Relaxed structures from a DFT study of V on Si's site at the Si core of the basal 30° Shockley partial in SiC (P63mc)

They can include metastable forms and reference structures, such as a clean host or a free molecule. Learned potentials proposed many of the starting structures, and made any amorphous part.

The defect in the dipole's cell (C448Si447V, charge +2, net moment 1 μB), relaxed in r2SCAN:
896
Lattice="19.1785 -20.1684 -0.681 18.2296 20.1684 0.7312 0 0 12.3107" pbc="T T T"
C 20.706 -0.312 0.016
Si 11.869 0.265 0.047
Si 17.144 0.312 0.034
Si 20.809 -2.201 0.135
C 15.396 -0.33 0.089
C 17.271 -17.956 0.187
Si 20.838 -17.332 0.193
C 20.887 -15.442 0.247
C 20.894 -5.354 0.242
Si 19.1 -4.73 0.23
C 19.049 -2.834 0.16
C 24.41 -2.804 0.177
Si 15.49 -2.219 0.194
Si 26.166 -2.144 0.175
C 15.552 -15.434 0.283
Si 19.116 -14.807 0.258
C 19.141 -12.913 0.29
C 24.501 -12.927 0.313
Si 15.586 -12.286 0.324
Si 20.926 -12.29 0.29
C 15.592 -10.404 0.325
C 20.931 -10.398 0.302
Si 17.369 -9.772 0.302
Si 22.712 -9.766 0.322
C 17.361 -7.879 0.284
C 22.704 -7.862 0.316
Si 15.581 -7.26 0.299
Si 20.915 -7.247 0.283
C 15.562 -5.376 0.272
Si 13.78 -4.755 0.312
Si 24.459 -4.704 0.274
C 13.742 -2.863 0.277
Si 10.25 -2.318 0.337
C 13.805 -12.905 0.364
C 10.257 -10.392 0.428
C 26.287 -10.404 0.383
Si 12.037 -9.773 0.376
Si 28.07 -9.775 0.449
C 12.033 -7.893 0.357
Si 10.253 -7.284 0.418
Si 26.279 -7.225 0.388
C 10.249 -5.414 0.422
C 26.272 -5.305 0.35
C 28.065 -7.855 0.474
Si 8.479 -4.784 0.496
Si 29.898 -4.731 0.528
C 8.487 -2.906 0.535
C 31.674 -5.348 0.594
C 29.955 -2.812 0.57
Si 5 -2.221 0.649
Si 8.667 0.247 0.592
C 3.22 -2.845 0.664
Si 31.788 -2.181 0.695
C 5.074 -0.327 0.747
C 31.886 -0.296 0.827
Si 3.327 0.313 0.775
Si 35.427 0.325 0.831
Si 30.155 0.332 0.881
C 3.426 2.203 0.872
Si 7.051 2.787 0.937
C 8.848 2.115 0.989
C 30.2 2.227 1.028
Si 33.747 2.851 0.956
C 7.09 4.685 0.995
Si 5.304 5.337 0.963
Si 7.112 7.857 1.039
Si 28.483 2.972 1.145
Si 10.698 5.295 1.121
Si 32.021 5.378 1.069
C 10.69 7.212 1.123
C 28.49 4.821 1.166
Si 26.709 5.424 1.244
C 26.709 7.296 1.234
Si 12.473 7.85 1.205
Si 28.487 7.907 1.174
C 12.464 9.755 1.215
Si 24.926 10.401 1.229
C 24.929 12.28 1.224
Si 12.475 12.914 1.245
C 25 2.252 1.324
C 12.498 4.684 1.259
C 23.183 4.753 1.327
Si 16.076 5.35 1.329
Si 21.401 5.375 1.346
C 16.053 7.247 1.284
C 21.384 7.265 1.312
Si 17.828 7.876 1.305
Si 23.152 7.899 1.287
C 17.818 9.766 1.292
C 23.15 9.776 1.267
Si 14.25 10.387 1.261
Si 19.597 10.399 1.293
C 14.253 12.292 1.28
C 19.604 12.293 1.299
Si 17.83 12.914 1.307
Si 23.159 12.909 1.27
C 17.853 14.805 1.338
C 23.174 14.791 1.3
Si 16.086 15.437 1.335
Si 21.412 15.431 1.336
Si 25.059 0.359 1.449
C 14.341 2.19 1.424
C 19.708 2.216 1.433
Si 12.524 2.785 1.355
Si 17.916 2.838 1.43
Si 23.218 2.87 1.378
C 17.866 4.726 1.361
C 16.134 17.335 1.395
Si 17.929 17.964 1.413
C 23.341 -0.299 1.536
Si 19.805 0.322 1.541
C 18.002 19.86 1.491
C 18.061 -0.322 1.579
Si 14.452 0.298 1.602
C 19.931 -17.959 1.718
Si 18.172 -17.326 1.736
C 16.393 -2.846 1.733
C 21.725 -2.824 1.697
Si 18.147 -2.21 1.688
Si 23.487 -2.185 1.689
C 12.664 -0.351 1.695
C 18.216 -15.439 1.791
Si 16.45 -14.802 1.822
Si 21.794 -14.815 1.796
C 21.818 -12.916 1.827
Si 18.253 -12.289 1.833
Si 23.606 -12.296 1.849
C 18.259 -10.402 1.839
Si 20.038 -9.769 1.838
C 14.694 -7.881 1.847
C 20.029 -7.872 1.824
Si 18.245 -7.253 1.816
C 18.224 -5.365 1.781
C 23.578 -5.336 1.818
Si 16.439 -4.739 1.793
Si 21.774 -4.721 1.775
C 27.134 -2.741 1.78
Si 12.828 -2.234 1.808
C 16.471 -12.913 1.854
Si 12.925 -12.272 1.914
C 12.927 -10.399 1.907
C 23.609 -10.397 1.868
Si 14.702 -9.77 1.867
Si 25.391 -9.766 1.912
C 25.385 -7.85 1.918
Si 12.913 -7.265 1.884
Si 23.592 -7.236 1.859
C 12.894 -5.38 1.867
Si 11.113 -4.758 1.944
Si 27.168 -4.68 1.897
Si 9.364 -9.773 1.976
C 9.362 -7.9 1.962
Si 7.589 -7.275 2.023
Si 28.963 -7.237 2.031
C 7.598 -5.401 2.045
C 28.97 -5.307 2.044
C 11.067 -2.832 1.951
Si 5.839 -4.749 2.105
Si 7.666 -2.259 2.117
V 29.031 -2.204 2.141
Si 32.591 -4.727 2.157
C 5.876 -2.856 2.163
C 32.644 -2.825 2.227
Si 2.352 -2.208 2.214
C 7.826 -0.367 2.195
Si 34.451 -2.2 2.264
C 2.419 -0.313 2.291
Si 0.67 0.32 2.313
Si 6.027 0.287 2.276
C 34.524 -0.305 2.36
Si 32.778 0.339 2.392
Si 27.627 0.543 2.361
C 6.126 2.175 2.444
Si 4.346 2.82 2.428
C 29.282 -0.315 2.465
C 32.849 2.221 2.491
C 4.395 4.713 2.486
Si 9.781 2.726 2.619
Si 31.104 2.867 2.562
C 9.792 4.646 2.625
C 31.125 4.748 2.613
Si 8.001 5.307 2.558
C 8.008 7.222 2.583
C 27.627 2.359 2.715
Si 29.373 5.422 2.694
C 29.376 7.293 2.705
Si 9.793 7.846 2.651
C 9.787 9.756 2.678
Si 11.569 10.387 2.744
Si 25.85 2.922 2.832
C 25.831 4.788 2.803
Si 13.395 5.328 2.8
Si 24.052 5.4 2.849
C 13.376 7.232 2.76
C 24.044 7.28 2.823
Si 15.154 7.865 2.811
Si 20.493 7.886 2.848
Si 25.817 7.906 2.779
C 15.144 9.76 2.806
C 20.486 9.771 2.83
C 25.816 9.776 2.76
Si 16.927 10.393 2.829
Si 22.262 10.404 2.811
C 11.568 12.303 2.77
C 16.932 12.291 2.841
C 22.268 12.29 2.812
Si 15.156 12.912 2.829
Si 20.497 12.915 2.839
C 11.607 2.136 2.897
C 22.36 2.229 2.938
C 15.192 4.714 2.868
C 20.529 4.736 2.897
Si 18.744 5.362 2.892
C 18.722 7.255 2.851
C 15.18 14.808 2.859
C 20.517 14.801 2.869
Si 18.752 15.435 2.886
C 18.796 17.33 2.943
C 26.054 -0.247 3.009
C 17.039 2.206 2.978
Si 15.238 2.824 2.952
Si 20.573 2.85 2.958
C 15.405 -0.334 3.134
C 20.705 -0.312 3.102
Si 17.149 0.311 3.092
Si 22.446 0.338 3.057
C 19.05 -2.834 3.241
Si 20.81 -2.2 3.217
C 17.272 -17.956 3.266
Si 20.839 -17.332 3.269
C 20.888 -15.442 3.325
Si 19.116 -14.808 3.335
C 15.562 -5.376 3.347
C 20.894 -5.354 3.322
Si 19.1 -4.73 3.309
C 13.743 -2.867 3.333
C 24.443 -2.79 3.262
Si 15.49 -2.222 3.26
Si 26.219 -2.121 3.283
Si 11.792 0.254 3.296
C 15.554 -15.433 3.361
C 13.806 -12.904 3.442
C 19.141 -12.913 3.367
C 24.499 -12.924 3.39
Si 15.587 -12.286 3.4
Si 20.926 -12.29 3.367
C 15.592 -10.404 3.399
C 20.931 -10.398 3.379
Si 17.369 -9.771 3.379
Si 22.712 -9.766 3.4
C 12.033 -7.893 3.434
C 17.361 -7.879 3.36
C 22.704 -7.863 3.394
Si 15.581 -7.261 3.376
Si 20.914 -7.247 3.362
C 26.278 -5.302 3.433
Si 13.781 -4.757 3.385
Si 24.47 -4.697 3.354
C 10.257 -10.391 3.506
C 26.287 -10.404 3.46
Si 12.037 -9.773 3.452
Si 28.07 -9.775 3.527
Si 10.253 -7.286 3.486
Si 26.28 -7.223 3.467
C 10.248 -5.416 3.492
C 28.065 -7.854 3.551
Si 8.476 -4.79 3.585
Si 29.902 -4.722 3.622
C 8.474 -2.917 3.646
Si 10.229 -2.316 3.598
C 31.676 -5.348 3.67
C 3.22 -2.844 3.736
C 29.986 -2.809 3.723
Si 5.002 -2.221 3.719
Si 31.793 -2.18 3.78
C 5.083 -0.327 3.791
Si 3.331 0.312 3.833
Si 8.594 0.262 3.841
C 31.869 -0.29 3.923
Si 35.431 0.325 3.912
C 3.428 2.202 3.946
Si 30.136 0.376 4.006
Si 7.037 2.802 4.022
Si 33.749 2.852 4.036
Si 5.301 5.342 4.041
C 8.813 2.139 4.085
C 30.214 2.246 4.112
C 7.082 4.695 4.074
Si 32.023 5.379 4.145
Si 7.111 7.857 4.117
C 10.218 -0.507 4.16
Si 28.49 2.94 4.227
C 28.487 4.801 4.249
Si 10.7 5.295 4.196
C 10.691 7.212 4.199
C 12.504 4.689 4.33
Si 26.711 5.42 4.322
C 26.71 7.293 4.312
Si 12.473 7.85 4.282
Si 28.487 7.91 4.252
C 12.465 9.755 4.292
C 23.15 9.776 4.344
Si 14.25 10.387 4.338
Si 24.926 10.402 4.306
C 24.929 12.281 4.3
Si 12.475 12.915 4.324
Si 23.159 12.91 4.346
C 25.003 2.264 4.4
Si 12.537 2.795 4.426
C 17.865 4.725 4.439
C 23.184 4.754 4.404
Si 16.075 5.348 4.407
Si 21.402 5.376 4.423
C 16.052 7.246 4.362
C 21.385 7.265 4.389
Si 17.827 7.876 4.383
Si 23.153 7.899 4.364
C 17.818 9.765 4.37
Si 19.597 10.399 4.371
C 14.253 12.292 4.358
C 19.604 12.292 4.377
Si 17.83 12.914 4.386
C 17.854 14.805 4.416
C 23.175 14.792 4.373
Si 16.087 15.436 4.415
Si 21.412 15.432 4.411
Si 25.111 0.385 4.512
C 14.358 2.191 4.496
C 19.705 2.215 4.511
Si 17.913 2.836 4.508
Si 23.218 2.872 4.454
C 16.137 17.334 4.476
Si 17.931 17.964 4.493
C 23.378 -0.29 4.607
Si 19.795 0.321 4.62
C 18.004 19.859 4.572
C 18.043 -0.32 4.659
Si 14.536 0.298 4.664
C 19.935 -17.96 4.795
Si 18.173 -17.327 4.814
C 16.383 -2.843 4.812
C 21.736 -2.82 4.772
Si 18.14 -2.209 4.766
Si 23.501 -2.179 4.768
C 12.848 -0.367 4.752
C 18.216 -15.439 4.869
Si 16.451 -14.802 4.901
Si 21.791 -14.811 4.874
C 16.47 -12.912 4.932
C 21.817 -12.914 4.905
Si 18.253 -12.288 4.911
Si 23.606 -12.296 4.928
C 18.259 -10.401 4.917
C 23.609 -10.397 4.946
Si 14.707 -9.776 4.944
Si 20.037 -9.769 4.915
C 14.705 -7.894 4.924
C 20.028 -7.872 4.902
Si 18.243 -7.253 4.894
Si 23.594 -7.235 4.936
C 12.927 -5.419 4.945
C 18.221 -5.364 4.859
C 23.581 -5.335 4.893
Si 16.434 -4.738 4.872
Si 21.779 -4.719 4.852
C 27.202 -2.729 4.89
Si 12.873 -2.261 4.882
Si 12.925 -12.271 4.992
C 12.928 -10.397 4.984
Si 25.392 -9.765 4.99
C 9.365 -7.891 5.041
C 25.386 -7.849 4.995
Si 12.93 -7.285 4.961
Si 11.153 -4.837 5.018
Si 27.186 -4.67 4.978
C 11.167 -3.008 5.021
Si 9.366 -9.769 5.054
Si 7.588 -7.277 5.102
Si 28.966 -7.235 5.108
C 7.59 -5.405 5.125
C 28.973 -5.318 5.123
Si 5.829 -4.755 5.183
Si 32.591 -4.727 5.236
C 5.844 -2.87 5.242
Si 7.603 -2.251 5.199
Si 29.023 -2.153 5.224
C 32.65 -2.827 5.309
Si 2.359 -2.208 5.292
Si 34.451 -2.2 5.344
C 7.615 -0.358 5.295
C 2.439 -0.313 5.368
C 34.528 -0.305 5.437
Si 0.68 0.319 5.391
Si 5.93 0.303 5.367
C 29.17 -0.263 5.489
Si 32.785 0.339 5.47
C 6.101 2.189 5.524
Si 4.335 2.832 5.508
C 32.853 2.223 5.571
Si 31.112 2.877 5.642
C 4.388 4.721 5.564
Si 8.003 5.308 5.635
Si 9.8 2.739 5.687
C 9.797 4.653 5.702
C 31.128 4.754 5.692
C 8.008 7.222 5.661
Si 9.793 7.845 5.729
C 27.596 2.362 5.788
Si 29.375 5.425 5.767
C 13.374 7.23 5.838
C 29.377 7.294 5.781
C 9.787 9.756 5.755
C 25.817 9.779 5.837
Si 11.57 10.388 5.822
C 11.569 12.301 5.847
C 10.245 -0.515 5.899
Si 25.829 2.937 5.913
C 15.19 4.713 5.949
C 25.825 4.795 5.883
Si 13.393 5.325 5.88
Si 24.048 5.405 5.927
C 18.722 7.256 5.929
C 24.043 7.284 5.901
Si 15.154 7.864 5.889
Si 20.493 7.886 5.925
Si 25.817 7.908 5.856
C 15.144 9.759 5.884
C 20.487 9.771 5.908
Si 16.926 10.393 5.906
Si 22.262 10.404 5.888
C 16.932 12.291 5.919
C 22.269 12.292 5.889
Si 15.156 12.912 5.907
Si 20.497 12.915 5.917
C 15.181 14.807 5.937
C 20.519 14.802 5.947
Si 27.612 0.557 6.003
C 11.638 2.154 5.956
C 22.361 2.23 6.013
Si 15.234 2.823 6.032
Si 20.573 2.85 6.034
C 20.529 4.736 5.974
Si 18.744 5.362 5.969
Si 18.754 15.436 5.965
C 18.8 17.331 6.022
C 25.992 -0.277 6.099
Si 22.454 0.339 6.125
C 17.036 2.206 6.06
C 15.396 -0.33 6.244
C 20.711 -0.311 6.172
Si 11.868 0.265 6.203
Si 17.143 0.312 6.189
C 17.272 -17.956 6.345
Si 20.838 -17.331 6.349
C 19.052 -2.834 6.315
C 24.439 -2.797 6.341
Si 15.489 -2.219 6.35
Si 20.813 -2.2 6.291
C 15.553 -15.433 6.44
C 20.888 -15.442 6.403
Si 19.116 -14.807 6.414
C 19.141 -12.913 6.445
Si 20.926 -12.29 6.446
C 17.361 -7.879 6.439
Si 20.915 -7.246 6.438
C 15.561 -5.376 6.427
C 20.895 -5.353 6.397
Si 19.101 -4.73 6.385
Si 24.47 -4.702 6.432
C 13.742 -2.863 6.432
Si 26.214 -2.155 6.365
C 13.806 -12.903 6.52
C 24.502 -12.927 6.468
Si 15.587 -12.285 6.48
C 15.592 -10.404 6.48
C 20.931 -10.398 6.457
C 26.288 -10.403 6.538
Si 12.037 -9.773 6.532
Si 17.369 -9.771 6.457
Si 22.712 -9.765 6.478
C 12.033 -7.893 6.512
C 22.705 -7.862 6.471
Si 15.581 -7.26 6.454
Si 26.282 -7.22 6.544
C 26.28 -5.301 6.509
Si 13.78 -4.755 6.467
Si 10.25 -2.318 6.493
C 10.257 -10.391 6.584
Si 28.07 -9.774 6.604
C 28.066 -7.855 6.629
Si 10.253 -7.284 6.573
C 10.249 -5.414 6.577
C 31.672 -5.348 6.748
Si 8.479 -4.784 6.651
Si 29.897 -4.707 6.694
C 8.486 -2.906 6.691
Si 8.667 0.247 6.747
C 3.22 -2.845 6.82
C 29.938 -2.8 6.754
Si 5 -2.221 6.805
Si 31.76 -2.193 6.844
C 5.074 -0.327 6.903
Si 3.327 0.313 6.931
C 31.872 -0.296 6.985
Si 35.428 0.324 6.99
C 3.426 2.203 7.027
Si 30.152 0.365 7.054
C 8.848 2.115 7.144
Si 7.051 2.787 7.093
Si 33.749 2.851 7.116
Si 5.304 5.337 7.118
C 30.208 2.247 7.18
C 7.09 4.685 7.15
Si 32.023 5.381 7.226
Si 7.112 7.857 7.194
Si 28.494 2.974 7.304
C 28.487 4.819 7.322
Si 10.698 5.295 7.277
C 10.69 7.212 7.278
Si 28.487 7.909 7.33
C 12.498 4.684 7.414
Si 26.707 5.426 7.401
C 16.053 7.247 7.439
C 26.709 7.297 7.39
Si 12.473 7.85 7.36
Si 23.152 7.9 7.442
C 12.465 9.754 7.37
C 17.818 9.766 7.448
C 23.15 9.776 7.422
Si 14.249 10.387 7.416
Si 19.597 10.399 7.448
Si 24.926 10.401 7.384
C 14.253 12.292 7.435
C 24.929 12.28 7.379
Si 12.475 12.918 7.401
Si 23.159 12.909 7.425
C 24.994 2.258 7.48
Si 12.524 2.785 7.51
Si 23.211 2.873 7.534
C 17.866 4.727 7.516
C 23.182 4.755 7.482
Si 16.076 5.35 7.484
Si 21.4 5.376 7.501
C 21.384 7.265 7.467
Si 17.828 7.876 7.46
C 19.604 12.293 7.455
Si 17.83 12.914 7.463
C 17.854 14.805 7.493
C 23.174 14.791 7.456
Si 16.086 15.436 7.493
Si 21.412 15.431 7.492
Si 25.064 0.372 7.614
C 14.341 2.19 7.579
C 19.707 2.216 7.587
Si 17.915 2.838 7.585
C 16.136 17.334 7.556
Si 17.93 17.964 7.572
C 18.003 19.859 7.648
C 18.06 -0.322 7.733
C 23.351 -0.298 7.692
Si 19.803 0.322 7.694
Si 18.146 -2.21 7.842
Si 23.496 -2.186 7.846
Si 14.451 0.298 7.757
C 19.932 -17.959 7.874
Si 18.172 -17.326 7.892
C 18.216 -15.439 7.947
C 18.224 -5.365 7.935
Si 16.438 -4.739 7.948
Si 21.777 -4.721 7.93
C 16.393 -2.846 7.888
C 21.73 -2.822 7.851
C 12.663 -0.351 7.85
Si 16.451 -14.802 7.978
Si 21.794 -14.815 7.951
C 16.471 -12.912 8.01
C 21.819 -12.916 7.982
Si 18.253 -12.289 7.989
Si 23.606 -12.296 8.004
C 18.259 -10.402 7.994
C 23.609 -10.397 8.023
Si 14.702 -9.77 8.022
Si 20.038 -9.769 7.993
C 14.694 -7.881 8.002
C 20.029 -7.872 7.979
Si 12.913 -7.265 8.039
Si 18.245 -7.253 7.971
Si 23.594 -7.235 8.014
C 12.894 -5.38 8.023
C 23.58 -5.335 7.972
C 27.2 -2.73 7.973
Si 12.827 -2.234 7.963
Si 12.925 -12.272 8.07
C 12.927 -10.399 8.062
Si 9.364 -9.772 8.131
Si 25.392 -9.765 8.067
C 9.362 -7.899 8.118
C 25.386 -7.849 8.072
Si 11.113 -4.758 8.099
Si 27.187 -4.671 8.057
C 11.067 -2.832 8.106
Si 7.589 -7.275 8.178
Si 28.966 -7.232 8.185
C 7.598 -5.401 8.201
C 28.974 -5.318 8.2
Si 5.839 -4.749 8.26
Si 32.585 -4.725 8.312
C 5.876 -2.856 8.318
Si 7.666 -2.259 8.272
Si 29.032 -2.174 8.284
C 32.63 -2.824 8.381
Si 2.352 -2.208 8.37
Si 34.437 -2.201 8.419
C 7.827 -0.367 8.35
C 2.42 -0.314 8.447
Si 6.027 0.287 8.432
C 34.518 -0.305 8.515
Si 0.671 0.32 8.469
Si 32.769 0.335 8.549
C 29.224 -0.287 8.563
Si 27.606 0.552 8.65
C 6.126 2.175 8.599
C 32.847 2.22 8.648
Si 4.346 2.82 8.584
C 4.395 4.713 8.641
Si 31.104 2.871 8.721
Si 8.001 5.307 8.713
C 8.008 7.222 8.739
Si 9.781 2.726 8.774
C 9.792 4.646 8.78
C 31.125 4.751 8.77
Si 9.793 7.846 8.807
C 9.787 9.756 8.833
C 27.607 2.359 8.859
Si 29.372 5.422 8.851
C 13.376 7.231 8.915
C 29.376 7.293 8.86
Si 25.816 7.908 8.935
C 25.815 9.777 8.915
Si 11.57 10.388 8.899
C 11.569 12.301 8.925
Si 25.833 2.932 8.991
C 15.192 4.714 9.024
C 25.826 4.793 8.959
Si 13.395 5.328 8.955
Si 18.743 5.362 9.047
Si 24.048 5.403 9.005
C 18.721 7.256 9.007
C 24.043 7.283 8.979
Si 15.154 7.865 8.966
Si 20.492 7.886 9.003
C 15.144 9.76 8.961
C 20.486 9.771 8.986
Si 16.926 10.394 8.984
Si 22.262 10.404 8.966
C 16.932 12.292 8.997
C 22.268 12.291 8.967
Si 15.155 12.913 8.984
Si 20.496 12.915 8.994
C 15.178 14.809 9.015
C 20.517 14.801 9.025
Si 18.752 15.435 9.042
C 11.607 2.136 9.052
C 17.039 2.206 9.133
C 22.356 2.231 9.092
Si 15.238 2.824 9.107
Si 20.571 2.85 9.112
C 20.527 4.737 9.052
C 18.796 17.33 9.1
C 26.045 -0.255 9.176
Si 17.148 0.311 9.246
Si 22.439 0.339 9.21
C 15.404 -0.334 9.288
C 20.7 -0.312 9.252
C 17.271 -17.956 9.421
Si 20.84 -17.332 9.424
C 19.048 -2.834 9.395
C 24.441 -2.791 9.418
Si 15.49 -2.222 9.414
Si 20.807 -2.2 9.368
Si 26.22 -2.14 9.437
C 15.553 -15.434 9.517
C 20.888 -15.442 9.48
Si 19.117 -14.808 9.491
C 19.141 -12.913 9.523
C 24.499 -12.924 9.546
Si 20.926 -12.29 9.523
C 20.931 -10.399 9.534
Si 17.369 -9.772 9.534
C 17.361 -7.88 9.516
C 22.704 -7.864 9.548
Si 15.581 -7.261 9.531
Si 20.914 -7.247 9.516
C 15.562 -5.376 9.502
C 20.894 -5.355 9.475
Si 13.781 -4.758 9.54
Si 19.1 -4.73 9.463
Si 24.471 -4.699 9.509
C 13.742 -2.867 9.488
Si 11.792 0.255 9.451
C 13.805 -12.905 9.598
Si 15.587 -12.286 9.556
C 15.592 -10.404 9.555
C 26.287 -10.404 9.615
Si 12.037 -9.773 9.608
Si 22.712 -9.767 9.555
C 12.033 -7.893 9.589
Si 10.253 -7.286 9.641
Si 26.281 -7.221 9.621
C 10.248 -5.416 9.648
C 26.279 -5.304 9.586
C 10.257 -10.391 9.662
Si 28.07 -9.774 9.681
C 28.066 -7.856 9.706
Si 8.476 -4.79 9.74
C 31.67 -5.347 9.826
Si 29.893 -4.706 9.771
C 8.474 -2.917 9.801
C 29.927 -2.797 9.836
Si 10.229 -2.316 9.753
C 3.221 -2.844 9.892
Si 5.002 -2.221 9.874
Si 31.747 -2.188 9.922
C 5.083 -0.327 9.946
Si 3.332 0.312 9.988
Si 8.594 0.262 9.996
C 31.845 -0.292 10.071
Si 35.428 0.324 10.065
Si 30.103 0.368 10.147
C 3.429 2.202 10.102
C 8.813 2.139 10.241
Si 7.037 2.802 10.177
Si 33.747 2.851 10.19
C 7.082 4.695 10.23
Si 5.301 5.342 10.197
C 10.219 -0.507 10.316
C 30.2 2.243 10.259
Si 32.022 5.378 10.303
Si 7.111 7.857 10.272
Si 28.476 2.938 10.393
C 28.482 4.8 10.4
Si 10.7 5.295 10.351
C 10.691 7.212 10.354
Si 12.473 7.85 10.438
Si 28.486 7.91 10.407
C 12.465 9.754 10.448
C 12.504 4.689 10.485
Si 26.708 5.422 10.479
C 16.052 7.246 10.517
C 21.384 7.266 10.544
C 26.709 7.295 10.467
Si 17.827 7.876 10.538
Si 23.152 7.9 10.52
C 17.818 9.766 10.526
C 23.15 9.777 10.5
Si 14.249 10.388 10.494
Si 19.597 10.399 10.526
Si 24.926 10.402 10.462
C 14.252 12.292 10.513
C 19.603 12.293 10.533
C 24.929 12.282 10.456
Si 12.473 12.919 10.478
Si 17.829 12.914 10.541
Si 23.159 12.91 10.501
C 23.175 14.792 10.529
C 24.994 2.262 10.554
Si 12.537 2.795 10.581
Si 23.214 2.872 10.61
C 17.865 4.725 10.594
C 23.181 4.755 10.559
Si 16.075 5.348 10.562
Si 21.4 5.377 10.579
C 17.853 14.805 10.571
Si 16.085 15.436 10.569
Si 21.412 15.432 10.567
C 16.132 17.333 10.63
Si 17.928 17.964 10.648
Si 25.091 0.378 10.678
C 14.358 2.191 10.651
C 19.704 2.215 10.667
Si 17.912 2.836 10.664
C 18.002 19.859 10.726
C 18.042 -0.32 10.813
C 23.358 -0.291 10.753
Si 14.537 0.297 10.819
Si 19.793 0.321 10.774
C 21.726 -2.822 10.924
Si 18.139 -2.209 10.921
Si 23.486 -2.178 10.914
C 12.848 -0.367 10.907
C 19.935 -17.96 10.95
Si 18.173 -17.327 10.969
C 18.216 -15.439 11.024
Si 21.791 -14.811 11.03
Si 18.243 -7.253 11.049
C 18.221 -5.364 11.014
C 23.578 -5.338 11.046
Si 16.433 -4.738 11.027
Si 21.776 -4.72 11.006
C 16.382 -2.843 10.967
C 27.183 -2.737 11.048
Si 12.873 -2.261 11.037
Si 16.45 -14.802 11.055
C 16.47 -12.912 11.087
C 21.817 -12.914 11.06
Si 12.924 -12.272 11.147
Si 18.253 -12.289 11.067
Si 23.606 -12.296 11.083
C 12.928 -10.398 11.14
C 18.258 -10.402 11.072
C 23.609 -10.397 11.101
Si 14.707 -9.776 11.1
Si 20.037 -9.769 11.07
Si 25.392 -9.766 11.145
C 14.705 -7.894 11.08
C 20.028 -7.872 11.057
C 25.385 -7.85 11.149
Si 12.93 -7.285 11.117
Si 23.592 -7.237 11.09
C 12.928 -5.419 11.1
Si 27.179 -4.671 11.132
Si 9.365 -9.769 11.209
C 9.365 -7.892 11.196
Si 11.153 -4.837 11.174
C 11.168 -3.008 11.176
Si 7.588 -7.277 11.257
Si 28.964 -7.237 11.262
C 7.59 -5.405 11.281
C 28.969 -5.32 11.277
Si 5.83 -4.755 11.339
Si 28.994 -2.147 11.349
Si 32.587 -4.727 11.385
C 5.844 -2.87 11.398
Si 7.603 -2.251 11.354
Si 2.358 -2.208 11.447
C 32.633 -2.826 11.453
Si 34.442 -2.2 11.494
C 7.615 -0.358 11.45
C 2.438 -0.313 11.523
Si 0.679 0.319 11.545
Si 5.93 0.303 11.523
C 29.154 -0.266 11.649
C 34.523 -0.305 11.587
Si 32.779 0.337 11.612
C 6.101 2.189 11.679
C 32.847 2.221 11.723
Si 4.335 2.832 11.664
C 4.388 4.721 11.72
Si 9.8 2.739 11.842
Si 31.102 2.865 11.794
C 31.124 4.747 11.848
Si 8.003 5.308 11.79
C 8.008 7.222 11.817
C 27.589 2.369 11.937
C 9.797 4.653 11.857
Si 29.372 5.422 11.921
C 29.376 7.293 11.934
Si 9.793 7.845 11.884
C 9.787 9.755 11.911
C 25.821 4.797 12.037
Si 13.393 5.325 12.036
C 13.374 7.229 11.994
Si 15.154 7.864 12.044
Si 25.816 7.908 12.012
C 15.143 9.759 12.039
C 25.816 9.779 11.993
Si 11.57 10.388 11.977
Si 22.262 10.404 12.044
C 11.568 12.301 12.003
C 22.269 12.292 12.045
C 10.245 -0.515 12.055
C 11.639 2.154 12.111
Si 25.832 2.935 12.063
C 15.19 4.713 12.105
C 20.529 4.736 12.129
Si 18.744 5.362 12.125
Si 24.047 5.405 12.082
C 18.722 7.256 12.084
C 24.042 7.284 12.056
Si 20.493 7.886 12.081
C 20.486 9.771 12.064
Si 16.926 10.393 12.062
C 16.931 12.291 12.075
Si 15.155 12.912 12.061
Si 20.497 12.916 12.072
C 15.178 14.808 12.092
C 20.519 14.803 12.102
Si 18.753 15.436 12.119
C 25.95 -0.283 12.221
C 17.036 2.206 12.216
C 22.36 2.23 12.17
Si 15.234 2.823 12.188
Si 20.574 2.85 12.19
C 18.799 17.331 12.176
Si 22.447 0.338 12.278
Si 27.591 0.558 12.294
